Relaxed surfaces of Ta3C6Mo6Ga2Mg4 (C2/m)

Miller indices refer to the conventional cell with roughly a = 5.3 Å, b = 9.2 Å, c = 12.4 Å, beta = 102.2°. A slab's termination, or an adsorbate's site, needn't be the most stable one. Unless it was free, the lattice is the bulk crystal's, which may come from another functional.

A (001) slab (6 C, 2 Ga, 4 Mg, 6 Mo and 3 Ta atoms), relaxed in r2SCAN:
21
Lattice="5.2945 0 0 -2.6528 4.5819 0 0 0 24.5847" pbc="T T F"
Mg 2.644 1.526 7.458
Mg -0.004 3.053 7.458
Ga 2.641 4.581 7.626
Mo 0.866 1.501 9.8
Mo 3.511 3.079 9.799
Mo 0.905 4.581 9.799
C 1.763 0 10.968
C -0.884 1.526 10.968
C 1.762 3.056 10.968
Ta 0 0 12.292
Ta 2.645 1.527 12.292
Ta -0.004 3.055 12.292
C 3.531 0 13.616
C 0.88 1.526 13.617
C -1.769 3.056 13.616
Mo 1.736 0.001 14.786
Mo -0.87 1.503 14.786
Mo 1.776 3.081 14.785
Ga 0.001 0.001 16.959
Mg 2.646 1.529 17.126
Mg -0.002 3.056 17.126

A (001) slab with O added as an adsorbate (6 C, 2 Ga, 4 Mg, 6 Mo, 1 O and 3 Ta atoms), relaxed in r2SCAN with the first 15 atoms held:
22
Lattice="2.6417 4.5819 0 -5.2945 0 0 0 0 24.5847" pbc="T T F"
Mg -2.651 1.526 6.208
Mg -0.004 3.053 6.208
Ga 2.641 4.581 6.376
Mo 0.866 1.501 8.55
Mo -1.783 3.079 8.549
Mo 0.905 4.581 8.549
C -3.531 0 9.718
C -0.884 1.526 9.718
C 1.762 3.056 9.718
Ta 0 0 11.042
Ta -2.649 1.527 11.042
Ta -0.004 3.055 11.042
C -1.763 0 12.366
C 0.88 1.526 12.367
C -1.769 3.056 12.366
Mo -0.879 1.508 13.518
Mo -0.907 4.578 13.517
Mo 1.775 3.08 13.58
Ga -5.165 0.218 15.711
Mg -2.629 1.417 15.893
Mg -0.12 3.022 15.893
O 1.802 3.141 15.883

A (001) slab (6 C, 2 Ga, 4 Mg, 6 Mo and 3 Ta atoms), relaxed in HSE06+D4 with the first 15 atoms held:
21
Lattice="2.6417 4.5819 0 -5.2945 0 0 0 0 24.5847" pbc="T T F"
Mg -2.651 1.526 6.208
Mg -0.004 3.053 6.208
Ga 2.641 4.581 6.376
Mo 0.866 1.501 8.55
Mo -1.783 3.079 8.549
Mo 0.905 4.581 8.549
C -3.531 0 9.718
C -0.884 1.526 9.718
C 1.762 3.056 9.718
Ta 0 0 11.042
Ta -2.649 1.527 11.042
Ta -0.004 3.055 11.042
C -1.763 0 12.366
C 0.88 1.526 12.367
C -1.769 3.056 12.366
Mo -3.557 0.001 13.491
Mo -0.87 1.504 13.491
Mo 1.776 3.08 13.491
Ga 0.001 0.001 15.628
Mg -2.649 1.529 15.807
Mg -0.002 3.056 15.807

A (001) slab with O added as an adsorbate (6 C, 2 Ga, 4 Mg, 6 Mo, 1 O and 3 Ta atoms), relaxed in HSE06+D4 with the first 15 atoms held:
22
Lattice="2.6417 4.5819 0 -5.2945 0 0 0 0 24.5847" pbc="T T F"
Mg -2.651 1.526 6.208
Mg -0.004 3.053 6.208
Ga 2.641 4.581 6.376
Mo 0.866 1.501 8.55
Mo -1.783 3.079 8.549
Mo 0.905 4.581 8.549
C -3.531 0 9.718
C -0.884 1.526 9.718
C 1.762 3.056 9.718
Ta 0 0 11.042
Ta -2.649 1.527 11.042
Ta -0.004 3.055 11.042
C -1.763 0 12.366
C 0.88 1.526 12.367
C -1.769 3.056 12.366
Mo -0.879 1.512 13.47
Mo 1.772 3.074 13.524
Mo -0.904 4.58 13.47
Ga 0.119 0.215 15.595
Mg -2.622 1.435 15.798
Mg -0.114 3.038 15.801
O 1.802 3.147 15.82
